Relaxed structures from a DFT study of a regular O atom near the interface of amorphous HfO2 on amorphous In2O3

They can include metastable forms and reference structures, such as a clean host or a free molecule. Learned potentials proposed many of the starting structures, and made any amorphous part.

A reaction's end (HHf40In52O158, charge +1), relaxed in r2SCAN:
251
Lattice="11 0 0 0 11 0 0 0 26.2338" pbc="T T T"
O 10.886 9.497 0.007
Hf 7.719 8.15 0.211
Hf 5.581 5.49 0.327
O 9.529 7.157 0.264
O 5.845 9.474 0.251
O 10.998 4.583 0.399
O 3.896 6.462 0.527
In 9.843 0.241 0.63
O 1.071 0.836 0.567
In 1.812 5.707 0.566
O 7.737 0.881 0.743
O 2.724 3.688 0.987
O 2.799 9.675 1.115
In 5.734 0.347 1.387
In 0.767 2.919 1.41
In 4.331 8.299 1.423
O 3.784 1.274 1.586
O 6.505 7.195 1.645
O 8.665 9.345 1.667
O 9.912 1.996 1.885
In 10.717 8.326 1.894
In 7.929 2.86 2.037
O 5.581 4.609 2.102
O 1.504 7.246 2.077
In 2.128 0.151 2.449
O 6.098 2.019 2.642
In 4.189 3.067 2.688
O 1.002 4.749 2.892
O 8.24 4.699 3.072
O 0.192 10.193 3.055
O 5.621 10.154 3.214
O 1.374 1.951 3.288
In 7.486 9.164 3.333
O 4.26 7.484 3.399
In 6.477 5.941 3.457
In 10.148 5.346 3.611
In 2.359 6.428 3.777
O 10.025 7.469 3.751
In 10.294 1.421 3.909
O 8.252 1.963 4.077
O 3.497 4.499 4.164
O 7.151 7.568 4.511
O 2.665 10.541 4.499
In 6.33 0.927 4.56
O 4.333 1.974 4.639
In 1.574 3.597 4.653
O 10.429 3.414 4.778
In 4.223 9.027 4.855
O 7.875 10.41 4.947
In 0.768 9.559 5.014
O 2.226 8.031 5.27
O 6.394 4.998 5.417
In 8.271 3.579 5.453
O 1.263 5.577 5.553
O 10.714 0.457 5.69
O 9.205 5.483 5.651
In 8.937 7.511 5.673
In 4.793 3.686 5.799
In 3.192 0.844 6.126
O 6.687 2.367 6.208
O 5.084 10.655 6.166
O 1.835 2.563 6.454
O 10.35 8.887 6.471
O 4.589 7.886 6.653
In 8.983 10.551 6.656
In 10.737 4.903 6.968
In 2.59 6.718 6.981
O 4.134 5.165 7.207
In 5.983 6.306 7.152
O 7.536 7.873 7.198
O 9.624 3.077 7.42
In 0.312 1.575 7.52
O 4.212 2.297 7.453
O 1.876 10.89 7.616
In 6.005 1.346 7.874
In 5.713 9.3 7.876
O 1.518 5.014 8.134
O 7.397 10.742 8.084
O 10.02 6.433 8.244
O 10.111 0.091 8.398
In 2.919 3.582 8.448
O 7.253 5.133 8.611
O 1.659 7.683 8.565
In 0.383 9.292 8.569
O 4.704 10.929 9.024
In 8.24 7.153 9.085
O 5.91 7.615 9.138
In 8.677 3.469 9.311
O 1.481 2.157 9.352
In 2.66 0.353 9.606
O 6.633 2.364 9.605
In 0.601 6.082 9.663
O 9.569 8.824 9.69
O 10.386 4.373 10.007
In 8.623 10.779 9.986
O 4.058 4.155 10.074
In 6.043 4.458 10.206
O 1.355 9.979 10.442
O 9.323 1.793 10.626
In 5.582 0.78 10.861
O 6.686 9.973 10.857
In 0.321 2.863 11.068
O 7.907 7.278 11.194
In 5.677 7.996 11.184
O 3.612 1.169 11.331
O 7.807 4.25 11.323
O 3.548 7.41 11.284
O 0.476 7.127 11.442
O 1.616 4.657 11.503
In 3.551 5.349 11.719
O 5.67 5.886 11.832
In 9.698 8.258 11.802
In 1.988 8.614 11.884
O 9.056 10.282 12.046
In 8.286 2.557 12.422
O 6.724 1.176 12.497
In 7.721 5.838 12.746
O 0.973 1.611 12.752
O 10.218 3.684 12.877
In 0.234 5.504 12.949
In 3.055 2.264 13.03
O 4.38 3.823 13.143
O 5.835 8.68 13.205
In 7.221 10.254 13.215
O 0.228 9.049 13.278
In 10.499 10.99 13.334
H 4.836 6.204 13.378
O 9.527 6.801 13.408
O 3.15 9.197 13.528
O 9.287 1.566 14.018
O 4.205 6.251 14.143
O 7.192 3.408 14.158
O 1.589 3.993 14.241
O 3.679 1.078 14.623
Hf 0.136 2.676 14.598
O 6.825 5.936 14.601
O 0.844 6.491 14.709
O 8.784 9.328 14.654
Hf 5.463 4.259 14.847
Hf 4.542 8.304 14.79
In 2.254 10.508 14.838
O 6.913 0.366 15.148
O 0.502 0.575 15.145
Hf 10.475 8.057 15.123
Hf 7.98 2.2 15.629
O 9.688 3.646 15.646
Hf 2.436 5.523 15.555
O 1.234 8.88 15.715
O 6.258 8.466 15.826
O 3.619 3.9 15.923
O 3.893 9.828 16.099
Hf 4.961 0.69 16.216
O 5.925 2.629 16.275
O 9.267 6.55 16.266
O 3.353 7.234 16.261
Hf 7.19 6.838 16.443
Hf 8.095 10.068 16.477
O 9.16 0.829 16.597
O 0.914 2.476 16.602
O 5.73 5.364 16.703
O 10.061 9.365 16.884
Hf 9.419 4.755 17.288
O 1.729 5.091 17.331
Hf 0.109 0.792 17.406
Hf 2.262 8.539 17.401
O 8.061 3.245 17.482
O 6.265 10.742 17.478
O 3.676 1.218 17.635
Hf 2.589 3.136 17.662
O 7.856 8.377 17.765
O 1.542 10.437 17.867
Hf 6.277 4.016 18.032
O 0.669 7.506 18.129
O 7.678 5.639 18.244
O 4.42 3.488 18.552
O 10.631 4.475 18.784
Hf 9.915 8.639 18.808
O 8.5 10.39 18.81
O 10.097 1.578 19.037
O 1.514 1.696 18.951
Hf 6.585 9.691 19.124
O 3.193 9.069 19.186
Hf 2.943 0.171 19.384
Hf 1.208 5.856 19.391
O 5.851 7.854 19.364
O 3.145 6.32 19.532
O 2.146 3.925 19.617
O 9.08 7.204 19.905
O 4.981 10.734 19.912
Hf 0.253 2.945 20.137
O 6.157 4.486 20.092
Hf 7.163 6.423 20.225
O 10.52 9.91 20.239
Hf 8.957 0.609 20.425
Hf 4.113 3.676 20.529
Hf 4.041 7.691 20.506
O 7.221 1.808 20.585
O 0.53 7.426 20.658
O 3.683 1.717 20.775
O 7.207 10.247 21.051
O 0.304 4.92 21.182
O 1.947 10.761 21.202
O 9.598 2.495 21.341
O 8.45 5.14 21.287
Hf 5.647 0.782 21.543
O 5.492 6.67 21.504
Hf 0.862 9.11 21.731
Hf 7.47 3.496 21.832
Hf 9.915 6.537 21.847
O 1.111 2.478 21.984
O 3.213 4.734 21.971
O 7.815 7.597 21.99
O 2.8 8.074 22.04
O 5.391 2.858 22.146
O 9.343 0.126 22.368
O 10.027 8.53 22.637
O 4.27 10.934 22.725
Hf 2.486 1.07 22.822
Hf 8.063 9.564 22.882
Hf 1.335 4.448 23.024
O 6.476 4.791 23.191
O 0.66 6.459 23.213
Hf 10.244 1.788 23.287
Hf 6.504 6.809 23.384
O 6.799 0.328 23.503
O 8.224 2.779 23.514
Hf 4.456 4.407 23.615
O 6.175 8.84 23.63
O 0.826 0.6 23.814
O 3.008 2.829 23.809
O 1.172 9.042 23.817
O 9.217 6.286 23.893
O 10.768 3.658 24
O 4.58 6.442 23.967
Hf 2.641 7.317 24.005
O 2.518 5.234 24.504
Hf 5.042 10.306 24.532
Hf 10.487 7.877 24.686
O 8.593 9.016 24.797
O 3.15 0.434 24.864
O 3.542 8.918 24.909
O 9.372 1.117 25.018
Hf 7.447 1.774 25.103
In 9.41 4.752 25.324
O 6.903 6.559 25.421
O 4.995 3.887 25.505
O 5.5 1.131 25.577
O 1.296 7.382 25.605
Hf 1.798 10.089 25.562
In 3.555 2.247 25.872
O 7.85 3.6 26.185

A reaction's end (HHf40In52O158, charge +1), relaxed in r2SCAN:
251
Lattice="11 0 0 0 11 0 0 0 26.2338" pbc="T T T"
O 10.885 9.501 0.017
Hf 7.72 8.161 0.21
O 5.849 9.478 0.243
Hf 5.583 5.491 0.332
O 9.525 7.152 0.253
O 10.995 4.6 0.431
O 3.902 6.47 0.534
In 9.838 0.248 0.611
O 1.079 0.833 0.569
In 1.814 5.723 0.582
O 7.734 0.891 0.736
O 2.728 3.697 0.994
O 2.811 9.674 1.117
In 5.735 0.351 1.38
In 0.777 2.923 1.418
In 4.348 8.304 1.432
O 3.787 1.28 1.586
O 6.523 7.206 1.658
O 8.681 9.356 1.658
O 9.924 1.994 1.868
In 10.727 8.342 1.91
In 7.94 2.855 2.037
O 5.576 4.619 2.108
O 1.508 7.258 2.099
In 2.139 0.148 2.448
O 6.102 2.027 2.63
In 4.188 3.074 2.696
O 1.028 4.762 2.91
O 8.229 4.677 3.122
O 0.215 10.187 3.097
O 5.646 10.139 3.19
O 1.391 1.951 3.289
In 7.508 9.141 3.323
O 4.28 7.465 3.399
In 6.459 5.947 3.467
In 10.156 5.332 3.608
O 9.968 7.442 3.71
In 2.368 6.428 3.796
In 10.31 1.385 3.887
O 8.271 1.925 4.05
O 3.503 4.504 4.19
In 6.359 0.914 4.526
O 7.129 7.573 4.532
O 2.722 10.525 4.469
O 4.355 1.985 4.627
O 10.425 3.395 4.723
In 1.568 3.596 4.672
In 4.269 9.01 4.852
O 7.913 10.382 4.937
In 0.844 9.591 5.074
O 2.266 8.021 5.295
In 8.304 3.576 5.414
O 6.403 4.999 5.416
O 1.271 5.57 5.589
In 8.946 7.503 5.644
O 10.732 0.454 5.688
O 9.248 5.476 5.691
In 4.802 3.688 5.811
In 3.229 0.851 6.082
O 5.152 10.664 6.115
O 6.71 2.38 6.157
O 1.855 2.537 6.444
O 10.38 8.853 6.465
O 4.643 7.866 6.64
In 9.024 10.534 6.643
In 10.76 4.915 7.044
In 2.634 6.68 7
In 6.032 6.282 7.146
O 7.591 7.851 7.212
O 4.189 5.141 7.277
O 9.664 3.051 7.4
In 0.348 1.548 7.52
O 4.236 2.283 7.453
O 1.903 10.823 7.484
In 6.038 1.294 7.767
In 5.804 9.245 7.845
O 7.453 10.725 8.074
O 1.582 4.971 8.159
O 10.098 6.453 8.338
O 10.173 0.033 8.393
In 2.973 3.538 8.531
O 7.294 5.091 8.588
O 1.717 7.638 8.589
In 0.327 9.146 8.565
O 4.756 10.849 8.893
In 8.262 7.102 9.115
O 5.951 7.553 9.129
In 8.703 3.426 9.29
In 2.685 0.185 9.442
O 1.553 2.062 9.364
O 6.647 2.328 9.516
In 0.709 6.017 9.742
O 9.541 8.798 9.728
O 10.463 4.283 9.93
In 8.691 10.758 9.987
In 6.035 4.42 10.144
O 4.05 4.015 10.245
O 1.35 9.912 10.371
O 9.323 1.761 10.613
In 5.684 0.707 10.686
O 6.721 9.909 10.827
In 0.363 2.833 11.075
O 3.698 0.787 11.195
O 7.886 7.221 11.223
In 5.693 7.925 11.178
O 7.83 4.216 11.268
O 3.568 7.437 11.258
O 1.633 4.766 11.493
O 0.437 7.155 11.464
O 5.686 5.758 11.788
In 9.647 8.243 11.847
In 3.597 5.426 11.859
In 1.971 8.614 11.867
O 8.997 10.277 12.083
O 6.63 1.207 12.439
In 8.264 2.538 12.379
O 1.041 1.657 12.758
In 3.137 1.798 12.809
O 10.236 3.68 12.845
In 7.67 5.765 12.777
In 0.22 5.524 12.971
O 5.802 8.652 13.185
In 7.103 10.272 13.175
O 3.953 3.668 13.296
O 0.189 9.025 13.331
O 9.473 6.768 13.44
O 3.096 9.082 13.569
In 10.237 10.841 13.633
H 3.089 3.869 13.789
O 9.241 1.625 14.006
O 7.087 3.519 14.103
O 4.01 6.087 14.217
O 1.553 4.099 14.283
O 3.669 0.969 14.589
Hf 0.16 2.692 14.556
O 6.734 6.047 14.625
Hf 4.521 8.132 14.742
O 8.776 9.402 14.658
O 0.775 6.511 14.761
Hf 5.373 4.428 14.895
In 2.214 10.422 14.868
O 6.88 0.398 15.12
O 0.497 0.587 15.151
Hf 10.446 8.027 15.172
Hf 7.922 2.267 15.589
O 9.669 3.673 15.61
Hf 2.397 5.611 15.604
O 6.205 8.476 15.827
O 1.19 8.853 15.775
O 3.566 3.948 15.972
O 3.863 9.786 16.106
Hf 4.919 0.66 16.212
O 5.887 2.66 16.262
O 9.223 6.574 16.289
O 3.356 7.249 16.378
Hf 7.154 6.879 16.487
Hf 8.057 10.126 16.496
O 9.122 0.881 16.561
O 0.891 2.502 16.588
O 5.696 5.382 16.734
O 10.022 9.408 16.895
Hf 9.406 4.758 17.278
Hf 0.084 0.831 17.412
O 1.689 5.116 17.405
Hf 2.269 8.575 17.449
O 8.041 3.263 17.457
O 6.243 10.766 17.476
O 3.641 1.229 17.618
Hf 2.554 3.178 17.673
O 7.825 8.414 17.771
O 1.514 10.472 17.883
Hf 6.254 4.005 18.042
O 0.645 7.543 18.159
O 7.652 5.64 18.253
O 4.394 3.489 18.566
O 10.588 4.488 18.803
Hf 9.9 8.666 18.815
O 8.468 10.433 18.804
O 10.067 1.605 19.036
O 1.483 1.73 18.952
Hf 6.559 9.718 19.135
O 3.173 9.108 19.237
Hf 2.92 0.21 19.393
Hf 1.185 5.874 19.405
O 5.832 7.878 19.375
O 3.122 6.345 19.555
O 2.125 3.943 19.652
O 9.06 7.226 19.902
O 4.968 10.786 19.901
O 6.136 4.494 20.096
Hf 0.227 2.971 20.15
Hf 7.149 6.436 20.226
O 10.489 9.934 20.248
Hf 8.936 0.631 20.43
Hf 4.088 3.698 20.542
Hf 4.027 7.705 20.53
O 7.2 1.83 20.586
O 0.509 7.448 20.682
O 3.651 1.74 20.794
O 7.188 10.264 21.055
O 0.278 4.94 21.2
O 1.918 10.79 21.209
O 9.575 2.515 21.346
O 8.429 5.161 21.291
O 5.484 6.679 21.511
Hf 5.629 0.806 21.552
Hf 0.846 9.134 21.744
Hf 7.452 3.514 21.837
Hf 9.896 6.559 21.854
O 1.085 2.5 22.002
O 3.196 4.757 21.989
O 7.805 7.617 21.991
O 2.784 8.091 22.056
O 5.372 2.873 22.155
O 9.325 0.148 22.372
O 10.014 8.552 22.648
O 4.253 10.941 22.722
Hf 2.468 1.086 22.831
Hf 8.052 9.581 22.887
Hf 1.316 4.466 23.041
O 6.462 4.802 23.199
O 0.639 6.474 23.237
Hf 10.23 1.81 23.29
Hf 6.503 6.819 23.389
O 6.783 0.344 23.502
O 8.208 2.793 23.514
Hf 4.442 4.421 23.626
O 6.169 8.851 23.631
O 0.807 0.615 23.817
O 2.993 2.844 23.82
O 1.163 9.056 23.826
O 9.193 6.303 23.893
O 10.751 3.678 24.022
O 4.574 6.455 23.974
Hf 2.635 7.329 24.016
O 2.507 5.248 24.52
Hf 5.035 10.317 24.529
Hf 10.483 7.889 24.691
O 8.59 9.036 24.802
O 3.14 0.441 24.863
O 3.54 8.927 24.91
O 9.357 1.134 25.014
Hf 7.435 1.796 25.105
In 9.409 4.791 25.352
O 6.895 6.572 25.426
O 4.992 3.893 25.511
O 5.491 1.14 25.576
O 1.297 7.401 25.619
Hf 1.8 10.09 25.573
In 3.549 2.252 25.878
O 7.846 3.622 26.196

A reaction's end (HHf40In52O158, charge +1), relaxed in HSE06:
251
Lattice="11 0 0 0 11 0 0 0 26.2338" pbc="T T T"
O 10.876 9.496 0.029
Hf 5.498 5.548 0.328
O 9.508 7.187 0.325
Hf 7.706 8.123 0.258
O 5.781 9.475 0.285
O 10.965 4.534 0.407
O 3.8 6.487 0.536
In 9.818 0.226 0.641
O 1.041 0.859 0.556
O 7.729 0.834 0.73
In 1.735 5.691 0.685
O 2.696 3.682 0.987
O 2.742 9.734 1.103
In 5.719 0.368 1.39
In 0.748 2.885 1.387
In 4.225 8.33 1.395
O 3.778 1.306 1.598
O 6.438 7.173 1.619
O 8.63 9.344 1.707
O 9.889 1.964 1.9
In 10.702 8.361 1.928
In 7.94 2.883 2.024
O 5.55 4.651 2.096
O 1.488 7.299 2.1
In 2.103 0.189 2.45
O 6.113 2.056 2.605
In 4.192 3.11 2.682
O 1.006 4.811 2.872
O 8.278 4.763 2.938
O 0.197 10.209 3.076
O 1.346 1.993 3.275
O 5.623 10.257 3.25
In 6.562 5.943 3.412
O 4.176 7.629 3.379
In 7.453 9.265 3.368
In 10.143 5.357 3.587
In 2.339 6.518 3.809
O 10.062 7.46 3.758
In 10.276 1.492 3.93
O 8.246 2.082 4.098
O 3.481 4.561 4.152
O 7.197 7.596 4.441
O 2.652 10.626 4.506
In 6.332 1.029 4.552
O 4.355 2.073 4.633
In 1.577 3.657 4.628
O 10.442 3.475 4.763
In 4.189 9.123 4.847
In 0.774 9.645 5.041
O 7.873 10.514 4.95
O 2.209 8.108 5.309
O 6.404 5.062 5.391
In 8.301 3.615 5.545
O 9.216 5.514 5.644
O 1.29 5.629 5.565
In 8.964 7.544 5.622
O 10.686 0.516 5.691
In 4.779 3.795 5.789
In 3.195 0.944 6.114
O 6.682 2.444 6.21
O 5.069 10.758 6.152
O 1.814 2.604 6.411
O 10.338 8.942 6.454
O 4.615 7.988 6.614
In 8.976 10.587 6.664
In 10.761 4.983 6.967
In 2.599 6.79 6.998
In 6.008 6.409 7.102
O 7.587 7.906 7.142
O 4.162 5.281 7.211
O 4.207 2.417 7.433
O 9.643 3.167 7.442
In 0.325 1.628 7.517
O 1.886 10.968 7.594
In 5.706 9.415 7.828
In 5.995 1.43 7.85
O 1.532 5.056 8.142
O 7.395 10.818 8.069
O 10.017 6.428 8.301
O 10.116 0.148 8.385
In 2.943 3.658 8.502
O 1.608 7.721 8.547
O 7.261 5.207 8.596
In 0.368 9.347 8.561
O 4.711 0.032 8.987
In 8.24 7.228 9.059
O 5.955 7.754 9.06
O 1.499 2.213 9.345
In 8.701 3.559 9.351
In 2.681 0.421 9.578
O 6.627 2.453 9.566
In 0.618 6.092 9.69
O 9.559 8.896 9.685
In 8.643 10.849 9.997
O 4.043 4.187 10.143
O 10.41 4.393 10.091
In 6.028 4.53 10.147
O 1.369 10.052 10.375
O 9.293 1.856 10.623
In 5.609 0.929 10.82
O 6.661 10.111 10.848
In 0.378 2.881 11.104
O 3.528 7.52 11.093
In 5.618 8.09 11.082
O 7.862 7.366 11.159
O 3.646 1.203 11.31
O 7.752 4.319 11.372
O 0.425 7.176 11.436
O 1.63 4.769 11.533
O 5.647 5.986 11.642
In 3.591 5.476 11.797
In 9.644 8.276 11.8
In 1.961 8.661 11.754
O 9.011 10.299 12.066
In 8.318 2.648 12.444
O 6.702 1.318 12.507
In 7.5 5.969 12.741
O 1.084 1.699 12.757
O 10.239 3.665 12.904
In 0.156 5.516 12.918
In 3.116 2.272 13.026
O 5.813 8.743 13.116
In 7.123 10.352 13.12
O 4.395 3.872 13.21
O 0.186 8.983 13.296
O 9.395 6.766 13.377
O 3.1 9.034 13.489
H 2.767 7.164 13.663
In 10.232 10.781 13.661
O 3.399 6.437 13.808
O 9.278 1.572 14.02
O 7.296 3.519 14.285
O 1.592 3.978 14.271
Hf 0.192 2.616 14.549
O 6.25 6.108 14.508
O 3.7 1.003 14.587
O 8.835 9.364 14.631
Hf 4.648 8.139 14.692
In 2.277 10.414 14.746
O 0.672 6.366 14.791
Hf 5.473 4.16 14.893
O 6.929 0.303 15.129
O 0.549 0.511 15.128
Hf 10.443 7.97 15.132
Hf 2.352 5.447 15.554
Hf 8.016 2.123 15.655
O 9.745 3.518 15.718
O 6.354 8.468 15.727
O 1.228 8.815 15.697
O 3.63 3.894 15.943
O 3.938 9.702 15.986
Hf 4.968 0.584 16.193
O 9.075 6.403 16.18
O 3.438 7.123 16.247
O 5.947 2.514 16.284
Hf 7.117 6.789 16.504
Hf 8.066 9.95 16.489
O 9.205 0.694 16.576
O 1.005 2.408 16.569
O 5.804 5.212 16.734
O 9.959 9.06 16.894
Hf 9.39 4.67 17.292
Hf 2.326 8.48 17.333
Hf 0.163 0.789 17.404
O 1.743 5.019 17.382
O 8.085 3.136 17.522
O 6.283 10.683 17.486
O 3.672 1.103 17.609
Hf 2.624 3.081 17.67
O 7.689 8.285 17.782
O 1.49 10.347 17.886
Hf 6.316 3.896 18.092
O 0.746 7.434 18.101
O 7.671 5.549 18.303
O 4.454 3.362 18.576
O 10.631 4.425 18.773
O 8.54 10.264 18.814
O 1.534 1.643 18.943
Hf 10.034 8.564 18.904
O 10.114 1.523 19.026
O 3.215 9.01 19.144
Hf 6.596 9.622 19.138
Hf 2.948 0.098 19.387
Hf 1.234 5.795 19.369
O 5.824 7.808 19.429
O 2.165 3.86 19.621
O 3.154 6.263 19.576
O 9.036 7.203 19.925
O 4.984 10.668 19.93
Hf 0.259 2.9 20.13
O 6.142 4.432 20.128
Hf 7.142 6.378 20.265
O 10.545 9.907 20.294
Hf 8.975 0.541 20.421
Hf 4.12 3.605 20.547
Hf 4.022 7.656 20.534
O 7.229 1.763 20.591
O 0.458 7.442 20.586
O 3.683 1.646 20.794
O 7.225 10.202 21.052
O 0.31 4.887 21.155
O 1.968 10.688 21.215
O 9.624 2.42 21.331
O 8.451 5.097 21.302
O 5.464 6.633 21.541
Hf 5.664 0.723 21.553
Hf 7.454 3.456 21.847
Hf 0.865 9.063 21.78
Hf 9.909 6.502 21.861
O 1.125 2.436 21.974
O 3.225 4.677 21.965
O 7.805 7.535 22.035
O 2.764 8.032 22.064
O 5.396 2.797 22.153
O 9.329 0.08 22.375
O 10.011 8.482 22.661
O 4.276 10.898 22.739
Hf 2.515 1.046 22.807
Hf 8.05 9.523 22.904
Hf 1.344 4.416 22.995
O 0.688 6.437 23.141
O 6.459 4.763 23.189
Hf 10.254 1.732 23.277
Hf 6.463 6.786 23.414
O 6.794 0.282 23.506
O 8.241 2.734 23.507
Hf 4.438 4.381 23.632
O 6.149 8.816 23.636
O 0.849 0.541 23.794
O 3.019 2.796 23.809
O 9.274 6.227 23.936
O 1.135 8.984 23.869
O 10.788 3.601 23.979
O 4.563 6.414 24.032
Hf 2.594 7.27 24.054
O 2.515 5.19 24.458
Hf 5.02 10.278 24.558
Hf 10.451 7.844 24.731
O 8.559 8.971 24.815
O 3.158 0.443 24.867
O 3.487 8.914 24.933
O 9.386 1.067 25.009
Hf 7.458 1.721 25.102
In 9.426 4.646 25.287
O 6.89 6.541 25.432
O 4.98 3.893 25.528
Hf 1.761 10.141 25.54
O 5.5 1.116 25.575
O 1.219 7.246 25.609
In 3.565 2.253 25.881
O 7.896 3.515 26.161

A reaction's end (HHf40In52O158, charge +1), relaxed in HSE06:
251
Lattice="11 0 0 0 11 0 0 0 26.2338" pbc="T T T"
O 10.867 9.497 0.029
O 9.513 7.166 0.303
Hf 7.712 8.116 0.251
O 5.777 9.452 0.3
O 10.982 4.544 0.418
Hf 5.562 5.509 0.354
O 3.861 6.451 0.53
In 9.819 0.231 0.635
O 1.043 0.854 0.568
In 1.779 5.678 0.602
O 7.728 0.849 0.741
O 2.71 3.672 0.995
O 2.726 9.716 1.099
In 5.724 0.345 1.403
In 0.759 2.894 1.412
In 4.201 8.31 1.364
O 3.785 1.288 1.608
O 6.525 7.11 1.629
O 8.645 9.336 1.697
O 9.905 1.958 1.907
In 10.729 8.334 1.91
In 7.947 2.845 2.041
O 5.578 4.614 2.125
O 1.508 7.243 2.078
In 2.109 0.17 2.451
O 6.118 2.026 2.629
In 4.203 3.084 2.698
O 1.019 4.762 2.898
O 8.287 4.684 3.056
O 0.221 10.168 3.088
O 1.361 1.963 3.291
O 4.2 7.601 3.349
O 5.654 10.225 3.262
In 6.576 5.92 3.433
In 7.486 9.227 3.366
In 10.174 5.332 3.615
O 10.062 7.431 3.739
In 2.365 6.47 3.79
In 10.299 1.448 3.934
O 8.267 1.999 4.097
O 3.496 4.538 4.168
O 7.207 7.575 4.464
O 2.688 10.584 4.502
In 6.353 0.98 4.559
O 4.362 2.048 4.644
In 1.589 3.622 4.651
O 10.447 3.432 4.777
In 4.23 9.086 4.831
In 0.816 9.607 5.049
O 7.901 10.447 4.971
O 2.246 8.057 5.301
O 6.417 5.04 5.403
In 8.314 3.599 5.484
O 1.294 5.595 5.575
In 8.986 7.52 5.618
O 10.721 0.472 5.697
O 9.247 5.493 5.681
In 4.799 3.761 5.801
In 3.221 0.908 6.11
O 5.115 10.744 6.146
O 6.703 2.431 6.191
O 1.836 2.56 6.423
O 10.382 8.892 6.467
O 4.665 7.962 6.596
In 9.018 10.551 6.669
In 10.785 4.931 7.001
In 2.619 6.736 6.991
In 6.034 6.372 7.106
O 4.194 5.247 7.227
O 7.622 7.869 7.169
O 4.231 2.38 7.449
O 9.675 3.11 7.447
In 0.352 1.582 7.529
O 1.916 10.91 7.573
In 6.026 1.38 7.812
In 5.759 9.361 7.822
O 1.577 5.014 8.148
O 7.435 10.783 8.071
O 10.125 6.436 8.314
O 10.163 0.082 8.395
In 2.975 3.611 8.535
O 7.3 5.169 8.595
O 1.716 7.681 8.597
In 0.379 9.245 8.565
O 4.746 10.961 8.946
In 8.323 7.146 9.036
O 5.934 7.678 9.065
In 8.72 3.491 9.338
O 1.538 2.158 9.364
In 2.7 0.332 9.534
O 6.635 2.404 9.543
In 0.705 6.042 9.732
O 9.571 8.851 9.71
O 10.458 4.342 10.028
In 8.687 10.802 10.007
In 6.037 4.5 10.132
O 4.052 4.188 10.183
O 1.371 9.997 10.369
O 9.313 1.8 10.622
In 5.648 0.822 10.751
O 6.717 10.012 10.809
In 0.386 2.869 11.107
O 7.934 7.234 11.142
In 5.877 8.016 11.092
O 3.683 1.024 11.266
O 7.784 4.245 11.309
O 0.415 7.183 11.44
O 3.552 7.556 11.418
O 1.679 4.841 11.526
O 5.687 5.933 11.683
In 9.628 8.257 11.833
In 1.78 8.724 11.9
In 3.665 5.334 11.996
O 8.97 10.26 12.113
H 3.829 7.888 12.288
In 8.283 2.573 12.412
O 6.688 1.218 12.457
In 7.646 5.814 12.747
O 1.13 1.759 12.758
In 3.184 2.093 12.947
O 10.222 3.685 12.856
In 0.217 5.519 12.97
O 4.433 3.674 13.138
O 5.749 8.676 13.123
In 7.059 10.291 13.177
O 0.146 9.03 13.328
O 9.462 6.764 13.4
O 3.061 9.025 13.53
In 10.128 10.775 13.758
O 9.261 1.609 14.012
O 3.953 6.109 14.144
O 7.194 3.467 14.177
O 1.495 4.102 14.283
Hf 0.17 2.666 14.539
O 3.689 0.953 14.581
O 6.69 5.995 14.571
O 8.763 9.332 14.677
Hf 5.396 4.303 14.828
O 0.778 6.503 14.755
Hf 4.505 8.115 14.786
In 2.237 10.429 14.812
O 6.897 0.334 15.131
O 0.515 0.556 15.117
Hf 10.443 7.97 15.191
Hf 2.419 5.522 15.528
Hf 7.95 2.211 15.619
O 9.686 3.593 15.668
O 1.18 8.88 15.743
O 6.217 8.422 15.783
O 3.585 3.874 15.925
O 3.862 9.754 16.061
Hf 4.928 0.634 16.211
O 5.897 2.597 16.258
O 9.197 6.492 16.262
O 3.341 7.222 16.336
Hf 7.144 6.813 16.462
Hf 8.05 10.047 16.518
O 9.158 0.783 16.556
O 0.936 2.453 16.567
O 5.702 5.339 16.711
O 9.986 9.258 16.905
Hf 9.387 4.703 17.29
Hf 0.11 0.82 17.41
O 1.747 5.074 17.379
Hf 2.246 8.543 17.407
O 8.027 3.207 17.484
O 6.24 10.71 17.48
O 3.646 1.162 17.621
Hf 2.572 3.148 17.652
O 7.766 8.349 17.77
O 1.48 10.426 17.906
Hf 6.241 3.977 18.024
O 0.65 7.484 18.121
O 7.641 5.597 18.253
O 4.403 3.425 18.567
O 10.614 4.443 18.778
O 8.476 10.357 18.81
O 1.497 1.7 18.942
Hf 9.919 8.607 18.853
O 10.08 1.558 19.036
Hf 6.557 9.667 19.143
O 3.172 9.07 19.192
Hf 2.917 0.165 19.393
Hf 1.199 5.829 19.371
O 5.816 7.844 19.401
O 2.135 3.907 19.64
O 3.116 6.319 19.563
O 9.015 7.201 19.92
O 4.965 10.724 19.926
Hf 0.238 2.932 20.143
O 6.123 4.458 20.092
Hf 7.123 6.394 20.241
O 10.484 9.906 20.269
Hf 8.948 0.578 20.436
Hf 4.092 3.647 20.54
Hf 4.005 7.69 20.525
O 7.211 1.784 20.617
O 0.455 7.434 20.625
O 3.655 1.689 20.802
O 7.196 10.223 21.061
O 0.277 4.902 21.174
O 1.916 10.741 21.217
O 9.601 2.446 21.346
O 8.421 5.118 21.293
O 5.452 6.656 21.511
Hf 5.64 0.758 21.56
Hf 0.831 9.088 21.751
Hf 7.433 3.482 21.851
Hf 9.889 6.518 21.854
O 1.1 2.462 21.994
O 3.199 4.705 21.979
O 7.787 7.558 22.03
O 2.751 8.072 22.05
O 5.372 2.832 22.152
O 9.32 0.098 22.385
O 9.996 8.499 22.654
O 4.255 10.918 22.741
Hf 2.487 1.067 22.818
Hf 8.04 9.538 22.903
Hf 1.322 4.436 23.011
O 6.436 4.787 23.189
O 0.674 6.454 23.165
Hf 10.235 1.759 23.288
Hf 6.432 6.81 23.393
O 6.777 0.309 23.517
O 8.215 2.76 23.518
Hf 4.421 4.398 23.636
O 6.139 8.84 23.635
O 0.83 0.577 23.823
O 3.004 2.815 23.821
O 1.122 9.016 23.846
O 9.267 6.238 23.93
O 10.768 3.624 23.999
O 4.524 6.44 23.971
Hf 2.584 7.299 24.022
O 2.493 5.211 24.493
Hf 5.009 10.295 24.554
Hf 10.452 7.852 24.711
O 8.56 8.98 24.812
O 3.148 0.451 24.873
O 3.482 8.924 24.927
O 9.365 1.094 25.02
Hf 7.442 1.746 25.11
In 9.425 4.684 25.316
O 6.868 6.56 25.41
O 4.99 3.891 25.522
Hf 1.748 10.142 25.535
O 5.495 1.112 25.596
O 1.237 7.3 25.607
In 3.567 2.251 25.888
O 7.878 3.555 26.193
